Relaxed structures: amorphous Sn71In21W8 oxide

A learned potential made each cell by melting and quenching, and DFT then relaxed it at 0 K.

A cell of the glass, with its volume free (In6O66Sn24W3), relaxed in r2SCAN+rVV10:
99
Lattice="10.9353 0 0 0 10.9353 0 0 0 10.9353" pbc="T T T"
Sn 4.104 9.618 0.187
O 1.32 2.402 0.348
O 8.602 5.054 0.402
O 8.064 9.736 0.648
O 0.092 0.024 0.702
O 6.695 1.661 0.697
O 5.03 7.994 0.774
O 9.862 7.328 0.915
Sn 4.976 2.817 1.021
O 6.383 4.245 1.154
O 0.481 5.414 1.27
Sn 1.913 0.741 1.399
O 9.574 2.214 1.394
O 7.04 6.697 1.407
Sn 9.966 9.347 1.395
O 3.698 1.5 1.801
O 3.784 4.477 1.821
O 2.747 9.794 1.813
O 5.548 10.348 1.761
In 4.928 6.247 1.905
Sn 6.676 8.707 1.901
In 7.752 3.037 2.108
Sn 8.83 6.293 2.293
Sn 1.958 5.077 2.52
O 2.923 6.888 2.808
O 8.487 8.36 2.82
O 0.406 8.566 2.753
O 1.157 1.131 3.211
Sn 10.108 1.42 3.173
O 5.578 2.53 3.177
O 8.86 4.524 3.225
O 9.714 10.438 3.2
In 4.744 0.451 3.316
O 5.538 7.931 3.452
Sn 2.33 8.727 3.547
O 2.393 3.435 3.625
O 8.246 1.82 3.758
O 5.697 5.251 3.844
O 0.873 5.545 4.111
Sn 4.344 3.745 4.204
O 9.396 6.705 4.335
O 10.766 2.955 4.411
Sn 10.05 8.646 4.43
O 3.308 10.279 4.443
Sn 10.008 4.87 4.978
W 1.542 2.257 5.12
Sn 5.29 6.803 5.102
O 1.078 8.227 5.147
O 5.677 0.284 5.183
O 3.485 1.936 5.167
O 3.623 5.273 5.318
In 7.399 1.247 5.493
O 3.528 7.768 5.571
Sn 1.903 6.362 5.723
O 0.97 0.765 5.786
O 9.082 9.588 5.844
Sn 3.965 0.103 6.319
O 6.689 7.189 6.414
O 1.416 3.379 6.481
O 0.132 5.846 6.481
O 6.7 2.902 6.612
O 9.343 4.072 6.721
O 8.976 1.21 6.863
O 5.04 9.489 7.166
O 2.427 10.098 7.336
Sn 3.407 8.363 7.627
O 4.571 4.51 7.749
O 2.345 6.634 7.733
Sn 9.415 10.361 7.666
O 3.948 1.479 7.811
Sn 8.358 2.848 7.954
In 0.234 4.515 8.06
Sn 6.451 8.239 8.114
Sn 5.391 2.827 8.231
O 10.85 9.243 8.286
O 4.776 7.201 8.506
O 7.732 9.684 8.47
O 6.891 1.603 8.809
O 0.761 1.035 8.952
O 2.04 4.178 9.071
O 7.138 4.183 9.127
Sn 3.593 5.559 9.102
O 9.9 3.223 9.222
Sn 1.405 10.063 9.256
In 2.51 2.174 9.366
O 10.765 6.16 9.406
O 7.372 6.952 9.507
O 9.127 0.55 9.637
O 2.955 8.807 9.584
O 5.608 10.018 9.883
O 4.385 2.861 10.071
Sn 7.214 0.18 10.266
O 2.789 0.216 10.502
Sn 10.464 1.768 10.528
W 7.054 5.444 10.455
O 5.153 5.56 10.523
O 2.369 6.42 10.613
W 0.6 6.757 10.846
O 0.641 8.608 10.786

A cell of the glass, with its volume free (In8O66Sn24W2), relaxed in r2SCAN+rVV10:
100
Lattice="10.9077 0 0 0 10.9077 0 0 0 10.9077" pbc="T T T"
Sn 8.622 1.047 0.016
Sn 8.987 4.463 0.147
Sn 5.703 5.213 0.151
O 1.388 6.571 0.246
Sn 7.141 8.702 0.229
O 1.108 0.465 0.3
O 7.199 10.644 0.291
O 4.111 0.277 0.811
O 2.521 3.221 1.027
O 8.264 2.821 1.122
O 10.789 3.722 1.145
O 9.551 6.239 1.135
Sn 4.256 2.227 1.394
In 2.582 5.375 1.41
O 10.558 8.688 1.421
O 7.251 5.14 1.505
O 5.64 8.384 1.534
O 9.605 0.68 1.723
Sn 3.852 9.202 1.765
O 4.655 4.725 1.95
O 8.005 8.481 2.11
Sn 0.35 10.531 2.067
O 5.958 2.015 2.315
O 2.097 9.701 2.499
Sn 6.995 3.59 2.715
O 3.296 7.319 2.672
In 10.07 2.543 2.783
Sn 9.566 7.434 2.804
O 3.398 1.702 3.173
O 1.714 4.819 3.249
O 0.78 1.29 3.347
Sn 6.57 8.897 3.482
O 4.812 9.868 3.455
O 9.17 5.488 3.731
In 4.532 5.938 3.742
O 0.41 7.1 3.703
O 8.349 2.722 3.9
Sn 2.177 2.988 4.033
O 10.595 9.838 4.043
In 1.876 8.429 4.18
O 6.359 4.567 4.441
O 6.045 7.214 4.394
O 7.553 10.329 4.501
Sn 0.124 5.3 4.553
O 8.632 7.893 4.603
O 0.214 3.318 4.66
O 3.774 4.158 4.665
In 3.978 0.32 4.805
O 5.47 1.692 5.149
In 7.724 6.053 5.243
In 7.516 1.428 5.25
O 2.345 10.072 5.293
In 0.676 0.435 5.417
O 2.824 6.862 5.374
Sn 9.122 9.561 5.615
O 2.461 1.845 5.768
Sn 5.207 3.522 5.912
O 9.439 0.792 6.04
O 10.628 6.033 6.333
O 5.046 9.812 6.36
O 2.094 4.435 6.745
O 10.807 9.427 6.698
O 4.763 5.365 6.865
O 6.885 3.187 6.962
W 3.11 6.068 6.952
O 7.751 8.93 7.109
O 7.192 0.525 7.158
O 9.735 3.523 7.288
O 7.681 5.939 7.26
O 0.65 1.21 7.604
Sn 2.331 2.54 7.727
O 4.363 2.855 7.7
W 6.121 10.145 7.697
Sn 9.502 1.734 8.015
Sn 0.046 4.935 7.964
O 3.697 7.45 8.017
O 1.684 6.207 8.323
O 2.43 10.128 8.34
Sn 7.625 7.356 8.527
Sn 0.467 10.12 8.47
Sn 6.174 2.896 8.845
O 5.104 0.282 8.851
O 1.214 3.667 9.069
O 6.247 8.834 9.075
O 9.651 10.899 9.146
O 7.721 1.728 9.222
O 0.758 8.435 9.503
O 2.686 1.775 9.578
O 9.886 5.667 9.55
Sn 2.617 7.366 9.744
O 7.223 4.427 9.781
O 8.823 8.284 9.902
Sn 3.365 10.843 9.899
O 9.981 2.426 10.012
O 6.757 6.833 10.371
O 5.134 3.176 10.605
O 3.881 5.954 10.574
Sn 10.488 7.395 10.717
O 3.393 8.937 10.705
Sn 1.026 2.48 10.76

A cell of the glass, with its volume free (In8O69Sn24W3), relaxed in r2SCAN+rVV10:
104
Lattice="10.9437 0 0 0 10.9437 0 0 0 10.9437" pbc="T T T"
O 1.559 4.977 0.03
Sn 10.521 5.927 0.023
O 5.84 1.553 0.106
Sn 1.092 2.958 0.298
O 2.819 1.912 0.42
O 2.676 9.848 0.524
O 5.186 9.844 0.495
O 3.201 6.955 0.585
O 9.935 4.189 0.845
Sn 4.559 2.859 0.949
O 7.945 9.177 0.885
Sn 6.897 10.912 0.86
O 10.555 9.154 1.025
O 0.309 1.103 1.121
Sn 8.072 3.463 1.241
O 8.591 1.363 1.304
Sn 7.171 7.242 1.273
Sn 3.953 8.557 1.69
O 7.06 5.272 1.788
O 0.106 6.386 1.91
In 2.489 0.523 2.031
O 4.153 4.583 2.027
O 6.353 2.971 2.238
O 1.182 3.538 2.219
In 2.319 5.718 2.154
O 4.24 1.718 2.629
O 5.655 7.828 2.597
O 6.423 0.165 2.748
O 8.671 7.522 2.735
W 9.948 8.791 2.655
Sn 10.626 4.68 3.037
In 10.134 1.391 3.055
O 9.137 3.336 3.067
O 3.118 7.387 3.243
O 3.267 9.86 3.182
Sn 5.702 4.79 3.311
O 9.344 10.345 3.28
O 1.184 0.791 3.568
W 5.832 1.546 3.829
O 0.367 8.428 3.78
O 1.303 5.41 3.978
O 6.924 6.176 4.248
Sn 2.202 8.706 4.541
O 7.551 1.49 4.625
O 5.608 3.294 4.638
O 9.618 5.587 4.625
In 5.362 7.758 4.809
O 4.824 0.674 4.939
O 4.494 5.594 4.934
O 10.386 1.954 5.102
O 2.359 3.078 5.061
Sn 1.563 1.35 5.454
Sn 2.364 4.943 5.598
W 8.258 6.221 5.555
O 8.57 8.027 5.562
O 6.246 9.522 5.65
O 1.456 10.234 5.78
O 2.155 6.944 5.883
O 3.762 8.837 5.964
Sn 8.758 1.525 6.185
O 7.515 4.576 6.239
O 6.242 6.925 6.622
O 9.552 10.569 6.598
Sn 5.572 4.82 6.738
O 3.187 1.212 6.822
O 0.598 4.696 6.781
Sn 7.851 9.537 6.755
In 4.75 10.669 6.795
O 3.613 4.516 7.229
O 0.5 8.255 7.228
O 7.181 0.567 7.267
O 0.607 1.308 7.345
O 9.029 6.207 7.348
Sn 2.721 7.91 7.564
Sn 0.456 10.225 7.597
O 9.098 2.823 7.662
O 5.646 2.938 7.684
Sn 0.014 6.409 7.873
Sn 0.154 3.152 8.074
Sn 3.677 2.639 8.184
O 7.85 8.526 8.477
O 5.127 9.343 8.491
O 2.389 9.69 8.506
In 8.224 4.599 8.637
O 6.354 5.416 8.627
O 1.889 6.328 8.586
O 4.174 6.939 8.604
Sn 6.116 7.453 8.741
O 4.525 0.913 8.958
O 1.934 3.151 9.024
In 6.698 1.707 9.079
O 10.32 4.84 9.134
O 10.445 10.276 9.386
O 10.795 7.42 9.675
O 10.632 2.334 9.891
Sn 3.245 5.69 9.943
Sn 3.886 10.211 9.895
O 7.967 0.194 10.006
O 4.248 3.944 10.112
In 9.185 8.674 10.12
O 7.715 3.292 10.191
Sn 9.825 0.73 10.69
O 5.886 7.322 10.707
O 8.604 6.66 10.836

A cell of the glass, with its volume free (In6O66Sn24W3), relaxed in r2SCAN+rVV10:
99
Lattice="10.7959 0 0 0 10.7959 0 0 0 10.7959" pbc="T T T"
O 3.26 1.545 0.143
O 1.927 4.802 0.156
Sn 9.432 10.064 0.368
O 8.689 1.221 0.486
Sn 5.893 5.335 0.806
Sn 7.014 2.326 0.935
Sn 1.915 2.935 0.924
Sn 0.063 5.559 1.099
O 4.975 8.449 1.106
O 7.798 9.025 1.211
O 2.258 9.187 1.187
O 8.967 6.317 1.275
O 0.095 3.603 1.53
O 5.475 3.436 1.606
W 6.21 9.696 1.553
O 4.139 5.731 1.833
Sn 3.097 7.398 1.824
O 1.238 6.734 2.128
O 1.242 1.326 2.163
O 10.138 10.392 2.209
O 6.369 0.762 2.254
In 9.946 1.863 2.292
Sn 1.315 10.101 2.603
O 8.101 2.659 2.733
O 6.527 5.752 2.654
O 2.85 3.221 2.793
Sn 8.276 6.336 3.216
O 6.057 9.303 3.31
In 4.647 4.315 3.358
O 9.964 5.189 3.389
O 8.622 8.202 3.494
O 2.954 0.063 3.64
O 3.363 8.067 3.745
Sn 7.072 1.51 4.075
Sn 1.999 1.932 4.13
O 0.042 2.688 4.243
O 0.675 9.261 4.282
O 8.97 0.403 4.447
O 6.114 3.292 4.487
Sn 4.499 9.565 4.501
Sn 9.491 9.242 4.827
O 5.653 0.422 5.013
O 1.596 4.559 5.147
W 10.649 4.909 5.089
O 4.265 5.197 5.214
O 7.626 5.944 5.184
O 10.362 6.716 5.324
O 3.407 2.253 5.53
O 0.908 0.775 5.564
O 5.381 8.016 5.602
O 9.24 3.851 5.667
Sn 9.779 1.721 5.863
In 3.628 7.002 5.896
O 7.713 1.982 5.959
Sn 7.181 4.033 6.067
O 7.866 9.117 6.119
Sn 1.567 9.777 6.184
O 3.585 10.162 6.223
O 1.842 7.801 6.386
Sn 4.737 1.153 6.63
In 3.385 4.003 6.614
Sn 7.005 7.275 6.633
O 10.423 9.121 6.651
O 5.447 3.114 7.189
O 10.778 5.186 7.162
Sn 0.015 7.209 7.306
O 0.117 2.5 7.354
O 6.49 5.432 7.424
O 9.285 0.568 7.68
Sn 7.646 10.12 7.891
O 3.982 6.733 8.003
O 8.851 7.097 8.013
O 5.919 0.351 8.055
O 8.224 3.591 8.136
O 6.409 8.471 8.138
O 1.507 10.291 8.154
O 3.621 1.493 8.305
O 2.303 4.182 8.257
Sn 10.194 3.954 8.646
Sn 0.28 0.959 8.711
Sn 6.341 3.927 8.928
O 1.197 7.123 8.921
Sn 2.825 5.718 9.339
In 4.983 7.965 9.496
O 8.403 9.416 9.566
O 3.811 9.861 9.595
W 4.425 0.791 9.776
O 0.432 2.608 9.884
O 4.801 4.891 9.886
In 1.58 8.921 9.95
O 5.835 2.152 9.956
O 10.027 5.444 9.974
Sn 8.702 7.157 10.085
O 6.702 6.83 10.38
O 0.389 10.721 10.415
O 3.205 7.31 10.527
O 7.382 4.126 10.72
O 10.311 8.221 10.774
O 5.851 10.668 10.787

A cell of the glass, with its volume free (In8O66Sn24W2), relaxed in r2SCAN+rVV10:
100
Lattice="10.9771 0 0 0 10.9771 0 0 0 10.9771" pbc="T T T"
In 9.734 5.574 0.144
O 0.442 1.163 0.231
O 8.278 1.668 0.157
O 2.658 10.87 0.152
O 5.779 3.573 0.313
O 2.845 7.621 0.491
O 0.626 6.503 0.678
O 0.38 9.514 0.896
O 5.181 9.426 1.045
O 10.652 4.008 1.148
O 5.136 5.929 1.076
O 8.001 5.831 1.349
In 9.876 2.118 1.407
O 2.768 3.251 1.386
Sn 6.796 1.327 1.454
In 2.179 1.278 1.686
Sn 4.586 7.716 1.697
O 7.664 10.563 1.703
Sn 1.432 8.141 1.83
In 1.432 4.765 1.912
In 4.636 4.037 2.143
O 5.098 1.829 2.384
O 8.158 2.256 2.64
O 0.317 1.271 2.78
O 3.115 8.661 2.825
O 3.214 5.7 2.977
O 6.128 7.723 3.126
In 7.746 9.411 3.249
Sn 7.512 6.028 3.323
O 0.674 7.092 3.304
O 6.405 4.315 3.356
O 8.814 7.633 3.614
O 2.759 0.594 3.689
O 1.089 4.26 3.939
O 8.894 4.705 4.099
Sn 4.501 1.479 4.217
O 3.903 3.363 4.174
Sn 7.739 3.032 4.419
O 0.984 9.671 4.373
O 9.548 10.101 4.432
Sn 0.04 0.662 4.635
Sn 10.555 8.066 4.604
Sn 2.972 9.666 4.577
O 4.905 10.297 4.565
O 6.571 1.373 4.714
Sn 2.87 4.905 4.812
O 9.802 2.378 4.876
Sn 10.548 4.34 5.207
O 6.661 6.25 5.252
In 5.705 8.064 5.284
O 7.267 9.506 5.315
O 3.585 7.852 5.453
O 10.34 6.287 5.753
Sn 6.092 0.105 6.247
O 1.516 1.806 6.195
O 4.467 1.359 6.263
O 7.128 3.561 6.35
O 1.58 4.786 6.378
Sn 8.981 9.917 6.486
O 10.447 0.338 6.582
O 4.01 4.96 6.563
O 10.458 8.552 6.592
O 2.69 10.011 6.679
Sn 6.061 5.24 6.912
O 10.024 3.783 7.062
O 5.392 9.436 7.118
O 7.785 0.287 7.275
Sn 2.889 0.913 7.454
O 5.384 7.068 7.48
Sn 3.558 8.307 7.473
Sn 0.035 2.02 7.637
Sn 9.581 6.883 7.562
O 8.045 5.61 7.667
O 8.222 8.416 7.757
O 2.281 6.809 7.933
W 2.537 4.589 8.068
Sn 8.275 3.586 8.203
O 3.576 3.056 8.325
O 1.116 3.617 8.53
O 1.3 0.743 8.737
O 6.87 2.171 8.667
Sn 6.402 8.354 8.743
O 4.289 0.684 8.828
O 9.482 2.059 8.838
O 5.762 4.596 8.87
O 10.618 6.539 9.237
O 4.285 8.619 9.331
In 8.082 0.522 9.447
O 1.467 9.042 9.425
Sn 5.191 2.607 9.558
O 10.007 10.408 9.612
O 6.569 10.093 9.651
O 2.649 5.271 9.766
Sn 1.616 7.073 9.87
O 8.36 4.453 10.048
O 7.047 7.158 10.126
W 0.677 10.543 10.281
Sn 4.545 10.362 10.418
Sn 6.621 5.352 10.739
O 5.43 1.119 10.948

A cell of the glass, with its volume free (In6O66Sn24W3), relaxed in r2SCAN+rVV10:
99
Lattice="10.8269 0 0 0 10.8269 0 0 0 10.8269" pbc="T T T"
O 2.308 1.56 0.6
O 5.848 7.482 0.57
O 10.634 8.148 0.707
In 4.744 4.373 0.752
Sn 1.657 8.946 0.877
O 3.354 10.125 0.957
O 7.377 1.871 1.223
O 9.892 2.7 1.154
O 6.693 4.77 1.428
Sn 0.931 2.627 1.499
O 8.641 6.66 1.488
Sn 4.624 8.73 1.485
In 4.181 1.084 1.56
O 0.277 5.606 1.569
O 9.329 10.283 1.684
O 2.858 7.776 2.006
O 5.751 10.426 2.018
O 5.082 2.811 2.216
Sn 6.737 6.618 2.16
Sn 7.62 0.211 2.372
O 2.275 3.802 2.383
In 2.245 5.891 2.504
O 1.152 9.914 2.61
Sn 7.044 3.25 2.73
O 4.299 5.238 2.76
O 8.833 4.07 3.147
Sn 9.732 5.882 3.093
O 5.313 7.755 3.145
O 0.529 1.768 3.338
Sn 10.161 9.446 3.421
O 3.329 1.441 3.467
Sn 3.836 3.457 3.792
O 10.453 7.556 3.848
O 7.743 1.691 3.897
O 7.756 6.347 3.912
O 8.172 9.864 3.977
Sn 1.806 0.298 4.187
O 0.215 4.888 4.379
In 9.953 2.881 4.467
O 5.842 3.454 4.505
O 2.575 6.631 4.609
O 3.403 9.684 4.758
Sn 4.237 7.789 4.955
O 0.165 10.293 5.024
O 2.694 3.931 5.446
O 6.182 8.526 5.402
Sn 7.247 6.844 5.739
Sn 6.888 2.335 5.844
O 5.279 6.14 5.83
O 5.781 0.498 5.895
O 8.443 3.643 5.917
Sn 1.276 5.725 5.877
Sn 7.415 10.005 5.924
O 2.658 1.087 5.952
O 0.06 2.12 6.127
O 8.601 8.322 6.191
O 8.312 0.873 6.501
O 9.974 6.102 6.639
Sn 3.948 10.528 6.616
Sn 1.88 2.676 6.891
O 1.285 7.555 6.948
O 4.184 8.466 6.932
O 5.645 3.353 7.212
O 7.369 5.679 7.36
Sn 10.183 8.018 7.382
O 1.003 4.469 7.475
Sn 10.018 1.027 7.699
Sn 9.107 4.614 7.683
Sn 5.291 5.482 7.786
O 10.331 9.884 7.93
O 6.983 9.614 7.972
O 3.305 6.001 8.051
O 2.571 9.999 8.084
O 4.326 1.034 8.212
Sn 2.774 7.995 8.314
O 1.035 1.601 8.385
O 9.254 2.797 8.375
O 3.12 3.398 8.451
O 5.838 7.184 8.795
W 5.229 2.467 8.922
O 6.841 1.871 9.21
O 9.445 7.789 9.25
W 2.02 4.753 9.379
O 0.859 6.188 9.424
W 6.445 8.763 9.446
O 5.469 4.391 9.468
In 2.281 0.554 9.61
O 9.238 0.608 9.619
O 9.042 4.946 9.726
O 5.06 9.687 9.939
O 2.733 8.026 10.238
O 1.022 3.64 10.291
In 8.694 2.49 10.385
Sn 9.698 9.657 10.354
O 0.781 10.257 10.483
O 4.567 2.374 10.613
O 3.088 5.247 10.749
Sn 10.031 6.365 10.729
O 7.73 9.186 10.681
